Relaxed structures from a DFT study of atomic H adsorbed on Rh(111) precovered with 10.2 H per nm²

They can include metastable forms and reference structures, such as a clean host or a free molecule. Learned potentials proposed many of the starting structures, and made any amorphous part.

A slab (H16Rh100), relaxed in rev-vdW-DF2 with the first 50 atoms held:
116
Lattice="13.4753 0 0 -6.7377 11.67 0 0 0 22.5" pbc="T T F"
Rh 0 1.556 6
Rh 2.695 1.556 6
Rh 5.39 1.556 6
Rh 8.085 1.556 6
Rh 10.78 1.556 6
Rh -1.347 3.89 6
Rh 1.348 3.89 6
Rh 4.043 3.89 6
Rh 6.738 3.89 6
Rh 9.433 3.89 6
Rh -2.695 6.224 6
Rh 0 6.224 6
Rh 2.695 6.224 6
Rh 5.39 6.224 6
Rh 8.085 6.224 6
Rh -4.043 8.558 6
Rh -1.347 8.558 6
Rh 1.348 8.558 6
Rh 4.043 8.558 6
Rh 6.738 8.558 6
Rh -5.39 10.892 6
Rh -2.695 10.892 6
Rh 0 10.892 6
Rh 2.695 10.892 6
Rh 5.39 10.892 6
Rh 1.348 0.778 8.2
Rh 4.043 0.778 8.2
Rh 6.738 0.778 8.2
Rh 9.433 0.778 8.2
Rh 12.128 0.778 8.2
Rh 0 3.112 8.2
Rh 2.695 3.112 8.2
Rh 5.39 3.112 8.2
Rh 8.085 3.112 8.2
Rh 10.78 3.112 8.2
Rh -1.347 5.446 8.2
Rh 1.348 5.446 8.2
Rh 4.043 5.446 8.2
Rh 6.738 5.446 8.2
Rh 9.433 5.446 8.2
Rh -2.695 7.78 8.2
Rh 0 7.78 8.2
Rh 2.695 7.78 8.2
Rh 5.39 7.78 8.2
Rh 8.085 7.78 8.2
Rh -4.043 10.114 8.2
Rh -1.347 10.114 8.2
Rh 1.348 10.114 8.2
Rh 4.043 10.114 8.2
Rh 6.738 10.114 8.2
Rh 8.085 0 10.367
Rh 10.78 0.002 10.367
Rh 13.473 0 10.367
Rh 1.345 2.336 10.365
Rh 4.044 2.335 10.36
Rh 6.74 2.333 10.366
Rh 9.435 2.334 10.37
Rh 12.125 2.335 10.367
Rh -2.694 4.669 10.372
Rh -0.003 4.668 10.366
Rh 2.694 4.669 10.366
Rh 5.389 4.669 10.365
Rh 8.087 4.669 10.359
Rh -4.04 7.004 10.367
Rh -1.351 7.001 10.37
Rh 1.346 7 10.361
Rh 4.041 7.002 10.366
Rh 6.735 7.005 10.358
Rh -5.39 9.337 10.366
Rh -2.695 9.335 10.371
Rh -0.003 9.337 10.361
Rh 2.695 9.337 10.364
Rh 5.39 9.338 10.367
Rh -4.043 11.667 10.36
Rh -1.347 11.669 10.364
Rh 2.704 1.554 12.547
Rh 6.758 3.904 12.548
Rh 8.049 6.229 12.541
Rh 1.332 8.554 12.55
Rh 0.012 1.57 12.575
Rh 5.362 1.559 12.575
Rh 8.075 1.57 12.576
Rh 10.777 1.558 12.604
Rh -1.338 3.888 12.571
Rh 1.342 3.876 12.58
Rh 4.035 3.884 12.569
Rh 9.384 3.886 12.577
Rh -2.705 6.238 12.608
Rh 0.006 6.244 12.572
Rh 2.684 6.236 12.568
Rh 5.403 6.222 12.571
Rh 6.747 8.541 12.57
Rh -4.071 8.55 12.579
Rh -1.317 8.555 12.573
Rh 4.024 8.569 12.582
Rh -5.387 10.905 12.567
Rh -2.71 10.931 12.579
Rh -0.002 10.883 12.565
Rh 2.688 10.875 12.575
Rh 5.383 10.892 12.569
H 6.728 0.773 13.545
H 5.38 3.116 13.547
H 4.04 5.449 13.542
H 6.737 10.111 13.542
H 9.421 0.782 13.565
H 12.129 0.772 13.566
H 1.369 2.328 13.578
H 10.764 3.119 13.551
H -1.342 5.455 13.555
H 1.351 5.472 13.564
H 9.387 5.452 13.551
H -2.7 7.777 13.561
H 5.41 7.764 13.561
H 2.67 9.324 13.581
H -4.061 10.143 13.557
H -1.325 10.121 13.551

A slab (H16Rh100), relaxed in rev-vdW-DF2 with the first 50 atoms held:
116
Lattice="13.4753 0 0 -6.7377 11.67 0 0 0 22.5" pbc="T T F"
Rh 0 1.556 6
Rh 2.695 1.556 6
Rh 5.39 1.556 6
Rh 8.085 1.556 6
Rh 10.78 1.556 6
Rh -1.347 3.89 6
Rh 1.348 3.89 6
Rh 4.043 3.89 6
Rh 6.738 3.89 6
Rh 9.433 3.89 6
Rh -2.695 6.224 6
Rh 0 6.224 6
Rh 2.695 6.224 6
Rh 5.39 6.224 6
Rh 8.085 6.224 6
Rh -4.043 8.558 6
Rh -1.347 8.558 6
Rh 1.348 8.558 6
Rh 4.043 8.558 6
Rh 6.738 8.558 6
Rh -5.39 10.892 6
Rh -2.695 10.892 6
Rh 0 10.892 6
Rh 2.695 10.892 6
Rh 5.39 10.892 6
Rh 1.348 0.778 8.2
Rh 4.043 0.778 8.2
Rh 6.738 0.778 8.2
Rh 9.433 0.778 8.2
Rh 12.128 0.778 8.2
Rh 0 3.112 8.2
Rh 2.695 3.112 8.2
Rh 5.39 3.112 8.2
Rh 8.085 3.112 8.2
Rh 10.78 3.112 8.2
Rh -1.347 5.446 8.2
Rh 1.348 5.446 8.2
Rh 4.043 5.446 8.2
Rh 6.738 5.446 8.2
Rh 9.433 5.446 8.2
Rh -2.695 7.78 8.2
Rh 0 7.78 8.2
Rh 2.695 7.78 8.2
Rh 5.39 7.78 8.2
Rh 8.085 7.78 8.2
Rh -4.043 10.114 8.2
Rh -1.347 10.114 8.2
Rh 1.348 10.114 8.2
Rh 4.043 10.114 8.2
Rh 6.738 10.114 8.2
Rh 2.697 -0.001 10.357
Rh 5.393 0.002 10.368
Rh 8.085 0.002 10.376
Rh 1.349 2.333 10.364
Rh 4.045 2.335 10.366
Rh 6.738 2.336 10.377
Rh 9.427 2.334 10.366
Rh 12.125 2.333 10.355
Rh 0.001 4.667 10.357
Rh 2.697 4.667 10.367
Rh 5.391 4.665 10.374
Rh 8.081 4.666 10.373
Rh 10.774 4.67 10.356
Rh -1.351 7.007 10.357
Rh 1.35 7.005 10.357
Rh 4.043 7.002 10.366
Rh 6.737 6.999 10.358
Rh 9.43 7.003 10.365
Rh -5.389 9.334 10.364
Rh -2.695 9.337 10.371
Rh 0 9.34 10.366
Rh 2.694 9.339 10.371
Rh 5.387 9.335 10.367
Rh 4.039 11.668 10.365
Rh 6.737 11.667 10.357
Rh -0.02 1.54 12.545
Rh 2.681 1.533 12.547
Rh 10.811 1.577 12.544
Rh -1.368 3.901 12.541
Rh -0.005 6.221 12.518
Rh 6.736 8.536 12.549
Rh 5.356 1.548 12.576
Rh 8.097 1.571 12.608
Rh 1.319 3.913 12.578
Rh 4.02 3.885 12.602
Rh 6.733 3.901 12.612
Rh 9.467 3.887 12.569
Rh -2.67 6.215 12.561
Rh 2.66 6.221 12.566
Rh 5.392 6.268 12.573
Rh 8.076 6.268 12.577
Rh -1.332 8.527 12.576
Rh 1.317 8.53 12.574
Rh 4.063 8.547 12.579
Rh -4.074 8.551 12.585
Rh -5.395 10.928 12.565
Rh -2.716 10.93 12.576
Rh -0.017 10.885 12.592
Rh 2.706 10.897 12.604
Rh 5.397 10.917 12.57
H -0.031 3.119 13.542
H 9.468 5.449 13.54
H 4.015 5.459 13.542
H -1.355 10.111 13.548
H 6.742 10.135 13.538
H 6.718 0.773 13.555
H 9.456 0.793 13.562
H 2.666 3.113 13.551
H 5.37 3.109 13.569
H 8.106 3.125 13.571
H 6.73 5.488 13.566
H -2.687 7.755 13.552
H 2.679 7.762 13.552
H -4.063 10.143 13.553
H 1.329 10.101 13.551
H 4.064 10.116 13.561

A slab (H16Rh100), relaxed in rev-vdW-DF2 with the first 50 atoms held:
116
Lattice="13.4753 0 0 -6.7377 11.67 0 0 0 22.5" pbc="T T F"
Rh 0 1.556 6
Rh 2.695 1.556 6
Rh 5.39 1.556 6
Rh 8.085 1.556 6
Rh 10.78 1.556 6
Rh -1.347 3.89 6
Rh 1.348 3.89 6
Rh 4.043 3.89 6
Rh 6.738 3.89 6
Rh 9.433 3.89 6
Rh -2.695 6.224 6
Rh 0 6.224 6
Rh 2.695 6.224 6
Rh 5.39 6.224 6
Rh 8.085 6.224 6
Rh -4.043 8.558 6
Rh -1.347 8.558 6
Rh 1.348 8.558 6
Rh 4.043 8.558 6
Rh 6.738 8.558 6
Rh -5.39 10.892 6
Rh -2.695 10.892 6
Rh 0 10.892 6
Rh 2.695 10.892 6
Rh 5.39 10.892 6
Rh 1.348 0.778 8.2
Rh 4.043 0.778 8.2
Rh 6.738 0.778 8.2
Rh 9.433 0.778 8.2
Rh 12.128 0.778 8.2
Rh 0 3.112 8.2
Rh 2.695 3.112 8.2
Rh 5.39 3.112 8.2
Rh 8.085 3.112 8.2
Rh 10.78 3.112 8.2
Rh -1.347 5.446 8.2
Rh 1.348 5.446 8.2
Rh 4.043 5.446 8.2
Rh 6.738 5.446 8.2
Rh 9.433 5.446 8.2
Rh -2.695 7.78 8.2
Rh 0 7.78 8.2
Rh 2.695 7.78 8.2
Rh 5.39 7.78 8.2
Rh 8.085 7.78 8.2
Rh -4.043 10.114 8.2
Rh -1.347 10.114 8.2
Rh 1.348 10.114 8.2
Rh 4.043 10.114 8.2
Rh 6.738 10.114 8.2
Rh -0.001 0 10.367
Rh 2.697 0 10.369
Rh 5.39 -0.001 10.366
Rh 8.086 0.001 10.363
Rh 10.782 0.001 10.37
Rh 1.348 2.333 10.358
Rh 4.044 2.334 10.365
Rh 6.739 2.335 10.359
Rh 9.433 2.336 10.37
Rh 12.126 2.333 10.366
Rh -0.001 4.668 10.362
Rh 2.696 4.67 10.366
Rh 5.39 4.668 10.369
Rh 8.087 4.666 10.372
Rh 10.778 4.666 10.368
Rh -4.042 7 10.358
Rh -1.346 7.003 10.359
Rh 1.348 7.003 10.367
Rh 4.041 7.003 10.367
Rh 6.737 7 10.358
Rh -5.39 9.337 10.366
Rh -2.694 9.337 10.367
Rh 0.001 9.337 10.367
Rh 2.694 9.336 10.368
Rh 5.388 9.338 10.365
Rh 0.023 1.56 12.54
Rh 5.396 1.584 12.544
Rh -2.697 6.258 12.537
Rh -4.051 8.535 12.55
Rh 6.732 8.534 12.546
Rh 8.069 1.549 12.57
Rh 2.661 1.557 12.574
Rh 10.78 1.564 12.572
Rh -1.339 3.9 12.579
Rh 1.326 3.893 12.573
Rh 4.048 3.882 12.58
Rh 6.704 3.865 12.576
Rh 9.437 3.895 12.613
Rh -0.015 6.213 12.569
Rh 2.686 6.223 12.569
Rh 5.396 6.25 12.57
Rh 8.084 6.273 12.573
Rh -1.368 8.542 12.575
Rh 1.339 8.563 12.577
Rh 4.05 8.556 12.575
Rh -5.394 10.903 12.578
Rh -2.693 10.896 12.602
Rh 0.009 10.902 12.575
Rh 2.673 10.905 12.573
Rh 5.385 10.894 12.608
H 4.039 0.794 13.545
H 4.039 5.443 13.546
H 6.732 5.47 13.539
H 9.441 5.489 13.55
H 8.079 0.005 13.596
H 12.137 0.786 13.554
H 2.68 3.11 13.563
H 8.063 3.102 13.567
H 10.773 3.115 13.579
H -0.012 4.668 13.596
H -0.02 7.776 13.562
H 2.691 7.779 13.555
H -4.046 10.109 13.552
H -1.347 10.106 13.563
H 4.039 10.114 13.568
H 6.738 10.1 13.554

A slab (H16Rh100), relaxed in rev-vdW-DF2 with the first 50 atoms held:
116
Lattice="13.4753 0 0 -6.7377 11.67 0 0 0 22.5" pbc="T T F"
Rh 0 1.556 6
Rh 2.695 1.556 6
Rh 5.39 1.556 6
Rh 8.085 1.556 6
Rh 10.78 1.556 6
Rh -1.347 3.89 6
Rh 1.348 3.89 6
Rh 4.043 3.89 6
Rh 6.738 3.89 6
Rh 9.433 3.89 6
Rh -2.695 6.224 6
Rh 0 6.224 6
Rh 2.695 6.224 6
Rh 5.39 6.224 6
Rh 8.085 6.224 6
Rh -4.043 8.558 6
Rh -1.347 8.558 6
Rh 1.348 8.558 6
Rh 4.043 8.558 6
Rh 6.738 8.558 6
Rh -5.39 10.892 6
Rh -2.695 10.892 6
Rh 0 10.892 6
Rh 2.695 10.892 6
Rh 5.39 10.892 6
Rh 1.348 0.778 8.2
Rh 4.043 0.778 8.2
Rh 6.738 0.778 8.2
Rh 9.433 0.778 8.2
Rh 12.128 0.778 8.2
Rh 0 3.112 8.2
Rh 2.695 3.112 8.2
Rh 5.39 3.112 8.2
Rh 8.085 3.112 8.2
Rh 10.78 3.112 8.2
Rh -1.347 5.446 8.2
Rh 1.348 5.446 8.2
Rh 4.043 5.446 8.2
Rh 6.738 5.446 8.2
Rh 9.433 5.446 8.2
Rh -2.695 7.78 8.2
Rh 0 7.78 8.2
Rh 2.695 7.78 8.2
Rh 5.39 7.78 8.2
Rh 8.085 7.78 8.2
Rh -4.043 10.114 8.2
Rh -1.347 10.114 8.2
Rh 1.348 10.114 8.2
Rh 4.043 10.114 8.2
Rh 6.738 10.114 8.2
Rh 2.696 0.001 10.366
Rh 5.39 -0.001 10.365
Rh 10.778 0 10.371
Rh 13.473 0 10.366
Rh 1.348 2.335 10.367
Rh 4.04 2.335 10.365
Rh 6.737 2.335 10.358
Rh 9.432 2.334 10.365
Rh 12.127 2.333 10.357
Rh 0 4.667 10.365
Rh 2.694 4.668 10.37
Rh 5.386 4.67 10.357
Rh 8.086 4.671 10.365
Rh 10.778 4.669 10.368
Rh -4.041 7.001 10.372
Rh -1.351 7.001 10.367
Rh 1.347 7.001 10.357
Rh 4.042 7.003 10.365
Rh 6.738 7.003 10.364
Rh -5.39 9.335 10.358
Rh -2.695 9.335 10.365
Rh -0.001 9.336 10.366
Rh 2.695 9.337 10.366
Rh 5.388 9.339 10.367
Rh 1.348 11.669 10.367
Rh 5.413 1.571 12.544
Rh -1.351 3.863 12.545
Rh 6.704 3.898 12.546
Rh 1.342 8.532 12.544
Rh -5.396 10.866 12.544
Rh -0.015 1.581 12.573
Rh 2.692 1.56 12.601
Rh 8.051 1.556 12.567
Rh 10.779 1.599 12.574
Rh 1.316 3.885 12.579
Rh 4.068 3.883 12.574
Rh 9.436 3.886 12.575
Rh -2.694 6.219 12.607
Rh 0.006 6.249 12.57
Rh 5.403 6.206 12.563
Rh 8.053 6.211 12.577
Rh 2.684 6.265 12.578
Rh -4.053 8.599 12.575
Rh -1.338 8.555 12.568
Rh 4.024 8.554 12.573
Rh 6.741 8.587 12.571
Rh -2.714 10.892 12.578
Rh -0.01 10.909 12.578
Rh 2.683 10.889 12.606
Rh 5.411 10.885 12.578
H 1.34 0.773 13.543
H 9.409 0.798 13.546
H 8.058 3.111 13.541
H -1.342 5.441 13.548
H 4.062 5.452 13.546
H 5.39 7.776 13.536
H 4.05 0.785 13.551
H 12.126 0.802 13.554
H 2.685 3.109 13.556
H 9.419 5.433 13.564
H 1.337 5.474 13.557
H -2.684 7.794 13.552
H 8.067 7.802 13.551
H -1.356 10.114 13.555
H 1.335 10.113 13.556
H 4.051 10.103 13.56

A slab (H17Rh100), relaxed in rev-vdW-DF2 with the first 50 atoms held:
117
Lattice="13.4753 0 0 -6.7377 11.67 0 0 0 20" pbc="T T F"
Rh 0 1.556 6
Rh 2.695 1.556 6
Rh 5.39 1.556 6
Rh 8.085 1.556 6
Rh 10.78 1.556 6
Rh -1.347 3.89 6
Rh 1.348 3.89 6
Rh 4.043 3.89 6
Rh 6.738 3.89 6
Rh 9.433 3.89 6
Rh -2.695 6.224 6
Rh 0 6.224 6
Rh 2.695 6.224 6
Rh 5.39 6.224 6
Rh 8.085 6.224 6
Rh -4.043 8.558 6
Rh -1.347 8.558 6
Rh 1.348 8.558 6
Rh 4.043 8.558 6
Rh 6.738 8.558 6
Rh -5.39 10.892 6
Rh -2.695 10.892 6
Rh 0 10.892 6
Rh 2.695 10.892 6
Rh 5.39 10.892 6
Rh 1.348 0.778 8.2
Rh 4.043 0.778 8.2
Rh 6.738 0.778 8.2
Rh 9.433 0.778 8.2
Rh 12.128 0.778 8.2
Rh 0 3.112 8.2
Rh 2.695 3.112 8.2
Rh 5.39 3.112 8.2
Rh 8.085 3.112 8.2
Rh 10.78 3.112 8.2
Rh -1.347 5.446 8.2
Rh 1.348 5.446 8.2
Rh 4.043 5.446 8.2
Rh 6.738 5.446 8.2
Rh 9.433 5.446 8.2
Rh -2.695 7.78 8.2
Rh 0 7.78 8.2
Rh 2.695 7.78 8.2
Rh 5.39 7.78 8.2
Rh 8.085 7.78 8.2
Rh -4.043 10.114 8.2
Rh -1.347 10.114 8.2
Rh 1.348 10.114 8.2
Rh 4.043 10.114 8.2
Rh 6.738 10.114 8.2
Rh -0.001 0.001 10.364
Rh 2.694 0 10.366
Rh 5.39 0 10.363
Rh 8.085 -0.001 10.371
Rh 10.778 0.001 10.368
Rh 1.346 2.336 10.357
Rh 4.041 2.335 10.364
Rh 6.737 2.333 10.356
Rh 9.432 2.334 10.367
Rh 12.125 2.335 10.365
Rh -2.696 4.67 10.366
Rh -0.002 4.67 10.362
Rh 2.695 4.671 10.364
Rh 5.387 4.67 10.368
Rh 8.085 4.668 10.366
Rh -4.044 7.003 10.365
Rh -1.349 7.003 10.367
Rh 1.347 7.004 10.368
Rh 4.042 7.001 10.372
Rh 6.734 7.001 10.367
Rh -5.391 9.336 10.365
Rh -2.695 9.336 10.366
Rh 0 9.337 10.368
Rh 2.693 9.336 10.368
Rh 5.388 9.336 10.366
Rh 0.021 1.56 12.539
Rh 6.734 3.862 12.542
Rh 2.657 1.555 12.569
Rh 5.388 1.587 12.569
Rh 8.068 1.595 12.575
Rh 10.779 1.565 12.601
Rh -1.343 3.904 12.572
Rh 1.326 3.89 12.575
Rh 4.045 3.884 12.57
Rh 9.413 3.89 12.576
Rh -2.696 6.226 12.569
Rh -0.01 6.208 12.571
Rh 2.674 6.217 12.568
Rh 5.391 6.217 12.611
Rh 8.08 6.243 12.572
Rh -4.067 8.555 12.573
Rh -1.356 8.579 12.574
Rh 1.34 8.56 12.601
Rh 4.04 8.593 12.576
Rh 6.749 8.553 12.565
Rh -5.397 10.917 12.577
Rh -2.683 10.888 12.569
Rh -0.035 10.888 12.578
Rh 2.712 10.886 12.574
Rh 5.371 10.888 12.577
H 4.033 0.786 13.536
H -4.051 10.126 13.55
H 6.714 0.806 13.555
H 9.432 0.792 13.552
H 12.136 0.782 13.551
H 2.685 3.098 13.56
H 10.766 3.118 13.568
H -0.007 4.665 13.597
H 4.028 5.428 13.562
H 6.74 5.438 13.555
H 9.428 5.458 13.555
H -2.708 7.784 13.553
H -0.011 7.786 13.563
H 2.684 7.785 13.556
H 5.402 7.793 13.557
H 1.335 10.114 13.557
H 6.737 10.115 13.551

A slab (H17Rh100), relaxed in rev-vdW-DF2 with the first 50 atoms held:
117
Lattice="13.4753 0 0 -6.7377 11.67 0 0 0 20" pbc="T T F"
Rh 0 1.556 6
Rh 2.695 1.556 6
Rh 5.39 1.556 6
Rh 8.085 1.556 6
Rh 10.78 1.556 6
Rh -1.347 3.89 6
Rh 1.348 3.89 6
Rh 4.043 3.89 6
Rh 6.738 3.89 6
Rh 9.433 3.89 6
Rh -2.695 6.224 6
Rh 0 6.224 6
Rh 2.695 6.224 6
Rh 5.39 6.224 6
Rh 8.085 6.224 6
Rh -4.043 8.558 6
Rh -1.347 8.558 6
Rh 1.348 8.558 6
Rh 4.043 8.558 6
Rh 6.738 8.558 6
Rh -5.39 10.892 6
Rh -2.695 10.892 6
Rh 0 10.892 6
Rh 2.695 10.892 6
Rh 5.39 10.892 6
Rh 1.348 0.778 8.2
Rh 4.043 0.778 8.2
Rh 6.738 0.778 8.2
Rh 9.433 0.778 8.2
Rh 12.128 0.778 8.2
Rh 0 3.112 8.2
Rh 2.695 3.112 8.2
Rh 5.39 3.112 8.2
Rh 8.085 3.112 8.2
Rh 10.78 3.112 8.2
Rh -1.347 5.446 8.2
Rh 1.348 5.446 8.2
Rh 4.043 5.446 8.2
Rh 6.738 5.446 8.2
Rh 9.433 5.446 8.2
Rh -2.695 7.78 8.2
Rh 0 7.78 8.2
Rh 2.695 7.78 8.2
Rh 5.39 7.78 8.2
Rh 8.085 7.78 8.2
Rh -4.043 10.114 8.2
Rh -1.347 10.114 8.2
Rh 1.348 10.114 8.2
Rh 4.043 10.114 8.2
Rh 6.738 10.114 8.2
Rh 2.692 0.002 10.356
Rh 5.394 0.002 10.367
Rh 8.082 0 10.376
Rh 10.778 -0.001 10.365
Rh 13.473 -0.001 10.37
Rh 1.346 2.334 10.363
Rh 4.043 2.335 10.364
Rh 6.739 2.332 10.371
Rh 9.429 2.333 10.368
Rh 12.127 2.332 10.356
Rh 0 4.67 10.365
Rh 2.692 4.671 10.365
Rh 5.39 4.667 10.357
Rh 8.085 4.668 10.364
Rh 10.779 4.668 10.365
Rh -4.042 7.001 10.364
Rh -1.346 7.002 10.368
Rh 1.346 7.005 10.372
Rh 4.04 7.004 10.366
Rh 6.738 7.003 10.365
Rh -2.694 9.337 10.357
Rh 0.002 9.337 10.374
Rh 2.692 9.337 10.367
Rh 5.389 9.337 10.367
Rh 8.082 9.337 10.365
Rh -1.353 3.862 12.543
Rh 5.385 6.198 12.543
Rh -4.022 8.572 12.544
Rh -2.733 10.898 12.543
Rh 2.706 1.539 12.562
Rh 5.356 1.549 12.573
Rh -0.011 1.597 12.578
Rh 8.085 1.569 12.609
Rh 10.786 1.584 12.568
Rh 1.327 3.884 12.572
Rh 4.044 3.918 12.569
Rh 6.725 3.934 12.575
Rh 9.442 3.89 12.568
Rh -2.707 6.24 12.58
Rh -0.015 6.218 12.604
Rh 2.718 6.212 12.574
Rh 8.066 6.224 12.575
Rh -1.396 8.55 12.57
Rh 1.347 8.567 12.605
Rh 4.039 8.574 12.576
Rh 6.737 8.563 12.601
Rh -5.365 10.887 12.573
Rh -0.023 10.904 12.611
Rh 2.719 10.881 12.572
Rh 5.361 10.885 12.578
H 1.367 0.784 13.546
H 2.694 3.108 13.536
H 5.389 7.771 13.548
H 6.707 0.785 13.573
H 9.448 0.79 13.554
H 12.117 0.807 13.554
H 5.368 3.139 13.55
H 8.094 3.135 13.558
H -1.361 5.437 13.555
H 1.354 5.433 13.557
H 9.424 5.447 13.556
H -0.034 7.781 13.555
H 2.701 7.78 13.563
H 8.092 7.788 13.551
H -1.397 10.116 13.553
H 1.353 10.119 13.567
H 6.732 10.113 13.556

A slab (H17Rh100), relaxed in rev-vdW-DF2 with the first 50 atoms held:
117
Lattice="13.4753 0 0 -6.7377 11.67 0 0 0 20" pbc="T T F"
Rh 0 1.556 6
Rh 2.695 1.556 6
Rh 5.39 1.556 6
Rh 8.085 1.556 6
Rh 10.78 1.556 6
Rh -1.347 3.89 6
Rh 1.348 3.89 6
Rh 4.043 3.89 6
Rh 6.738 3.89 6
Rh 9.433 3.89 6
Rh -2.695 6.224 6
Rh 0 6.224 6
Rh 2.695 6.224 6
Rh 5.39 6.224 6
Rh 8.085 6.224 6
Rh -4.043 8.558 6
Rh -1.347 8.558 6
Rh 1.348 8.558 6
Rh 4.043 8.558 6
Rh 6.738 8.558 6
Rh -5.39 10.892 6
Rh -2.695 10.892 6
Rh 0 10.892 6
Rh 2.695 10.892 6
Rh 5.39 10.892 6
Rh 1.348 0.778 8.2
Rh 4.043 0.778 8.2
Rh 6.738 0.778 8.2
Rh 9.433 0.778 8.2
Rh 12.128 0.778 8.2
Rh 0 3.112 8.2
Rh 2.695 3.112 8.2
Rh 5.39 3.112 8.2
Rh 8.085 3.112 8.2
Rh 10.78 3.112 8.2
Rh -1.347 5.446 8.2
Rh 1.348 5.446 8.2
Rh 4.043 5.446 8.2
Rh 6.738 5.446 8.2
Rh 9.433 5.446 8.2
Rh -2.695 7.78 8.2
Rh 0 7.78 8.2
Rh 2.695 7.78 8.2
Rh 5.39 7.78 8.2
Rh 8.085 7.78 8.2
Rh -4.043 10.114 8.2
Rh -1.347 10.114 8.2
Rh 1.348 10.114 8.2
Rh 4.043 10.114 8.2
Rh 6.738 10.114 8.2
Rh -0.001 0.001 10.364
Rh 5.391 0 10.364
Rh 8.084 0.001 10.366
Rh 10.781 0.001 10.366
Rh 1.347 2.335 10.358
Rh 4.045 2.337 10.366
Rh 6.737 2.336 10.365
Rh 9.432 2.334 10.367
Rh 12.125 2.335 10.365
Rh -2.696 4.669 10.367
Rh -0.001 4.669 10.362
Rh 2.698 4.67 10.368
Rh 5.389 4.669 10.376
Rh 8.084 4.668 10.367
Rh -4.042 7.003 10.366
Rh -1.349 7.004 10.367
Rh 1.348 7.002 10.367
Rh 4.043 6.999 10.372
Rh 6.735 7 10.368
Rh -5.389 9.335 10.365
Rh -2.694 9.334 10.372
Rh -0.003 9.336 10.366
Rh 2.695 9.333 10.358
Rh 5.39 9.335 10.366
Rh -4.041 11.668 10.358
Rh 2.672 1.536 12.541
Rh 0.02 1.564 12.541
Rh 2.688 10.869 12.543
Rh 5.368 1.552 12.574
Rh 8.079 1.573 12.577
Rh 10.782 1.559 12.607
Rh -1.343 3.904 12.575
Rh 1.322 3.884 12.577
Rh 4.02 3.886 12.607
Rh 6.761 3.874 12.573
Rh 9.414 3.884 12.573
Rh -2.697 6.226 12.568
Rh -0.003 6.209 12.571
Rh 2.673 6.222 12.57
Rh 5.388 6.234 12.611
Rh 8.08 6.246 12.575
Rh -4.075 8.551 12.579
Rh -1.346 8.557 12.606
Rh 1.351 8.585 12.571
Rh 4.029 8.605 12.577
Rh 6.749 8.556 12.568
Rh -5.388 10.922 12.574
Rh -2.707 10.934 12.573
Rh 0.01 10.89 12.57
Rh 5.372 10.892 12.576
H 9.425 0.77 13.55
H 6.737 10.118 13.545
H 6.729 0.777 13.553
H 12.142 0.782 13.555
H 2.674 3.087 13.564
H 5.388 3.1 13.557
H 10.766 3.113 13.569
H -0.005 4.666 13.598
H 4.012 5.444 13.567
H 6.746 5.452 13.56
H 9.428 5.45 13.551
H -2.709 7.77 13.56
H 0.005 7.788 13.563
H 2.681 7.81 13.553
H 5.394 7.805 13.557
H -4.059 10.142 13.553
H -1.339 10.134 13.552

A slab (H17Rh100), relaxed in rev-vdW-DF2 with the first 50 atoms held:
117
Lattice="13.4753 0 0 -6.7377 11.67 0 0 0 20" pbc="T T F"
Rh 0 1.556 6
Rh 2.695 1.556 6
Rh 5.39 1.556 6
Rh 8.085 1.556 6
Rh 10.78 1.556 6
Rh -1.347 3.89 6
Rh 1.348 3.89 6
Rh 4.043 3.89 6
Rh 6.738 3.89 6
Rh 9.433 3.89 6
Rh -2.695 6.224 6
Rh 0 6.224 6
Rh 2.695 6.224 6
Rh 5.39 6.224 6
Rh 8.085 6.224 6
Rh -4.043 8.558 6
Rh -1.347 8.558 6
Rh 1.348 8.558 6
Rh 4.043 8.558 6
Rh 6.738 8.558 6
Rh -5.39 10.892 6
Rh -2.695 10.892 6
Rh 0 10.892 6
Rh 2.695 10.892 6
Rh 5.39 10.892 6
Rh 1.348 0.778 8.2
Rh 4.043 0.778 8.2
Rh 6.738 0.778 8.2
Rh 9.433 0.778 8.2
Rh 12.128 0.778 8.2
Rh 0 3.112 8.2
Rh 2.695 3.112 8.2
Rh 5.39 3.112 8.2
Rh 8.085 3.112 8.2
Rh 10.78 3.112 8.2
Rh -1.347 5.446 8.2
Rh 1.348 5.446 8.2
Rh 4.043 5.446 8.2
Rh 6.738 5.446 8.2
Rh 9.433 5.446 8.2
Rh -2.695 7.78 8.2
Rh 0 7.78 8.2
Rh 2.695 7.78 8.2
Rh 5.39 7.78 8.2
Rh 8.085 7.78 8.2
Rh -4.043 10.114 8.2
Rh -1.347 10.114 8.2
Rh 1.348 10.114 8.2
Rh 4.043 10.114 8.2
Rh 6.738 10.114 8.2
Rh 5.388 4.666 10.347
Rh 0.001 0.006 10.365
Rh 2.698 0.002 10.374
Rh 10.778 0.005 10.364
Rh -1.347 2.337 10.375
Rh 1.345 2.335 10.376
Rh 4.039 2.329 10.366
Rh 6.737 2.327 10.357
Rh 9.436 2.333 10.368
Rh -2.691 4.67 10.375
Rh -0.003 4.668 10.376
Rh 2.689 4.667 10.365
Rh 8.09 4.668 10.358
Rh -4.036 7.004 10.366
Rh -1.348 7.002 10.379
Rh 1.34 7.003 10.366
Rh 4.038 7.002 10.354
Rh 6.739 7.004 10.353
Rh -5.385 9.341 10.357
Rh -2.691 9.338 10.375
Rh -0.005 9.337 10.377
Rh 2.688 9.339 10.357
Rh 5.389 9.339 10.355
Rh -1.349 11.665 10.376
Rh 1.344 11.668 10.372
Rh 4.078 3.926 12.542
Rh 6.72 3.905 12.515
Rh 2.728 6.247 12.546
Rh 5.382 6.2 12.537
Rh 8.036 6.229 12.544
Rh 4.029 8.566 12.543
Rh 6.739 8.562 12.539
Rh 5.382 10.853 12.545
Rh -0.008 1.54 12.602
Rh 10.759 1.548 12.602
Rh 2.705 1.57 12.601
Rh 5.397 1.603 12.572
Rh 8.065 1.6 12.572
Rh -1.359 3.893 12.602
Rh 1.364 3.906 12.609
Rh 9.378 3.889 12.577
Rh -2.725 6.231 12.608
Rh 0.01 6.236 12.605
Rh -4.096 8.546 12.57
Rh -1.357 8.565 12.607
Rh 1.387 8.55 12.569
Rh -5.43 10.864 12.57
Rh -2.705 10.895 12.61
Rh 0 10.901 12.616
Rh 2.72 10.867 12.57
H 5.391 7.77 13.523
H 12.115 0.743 13.555
H 1.336 0.765 13.555
H 4.046 0.804 13.565
H 6.734 0.826 13.568
H 9.423 0.782 13.551
H -0.003 3.112 13.564
H 2.727 3.134 13.558
H 10.743 3.11 13.558
H -1.356 5.453 13.568
H 1.377 5.471 13.565
H 9.371 5.452 13.558
H -2.732 7.78 13.567
H 0.017 7.785 13.565
H -4.097 10.096 13.56
H -1.353 10.122 13.588
H 1.388 10.097 13.564
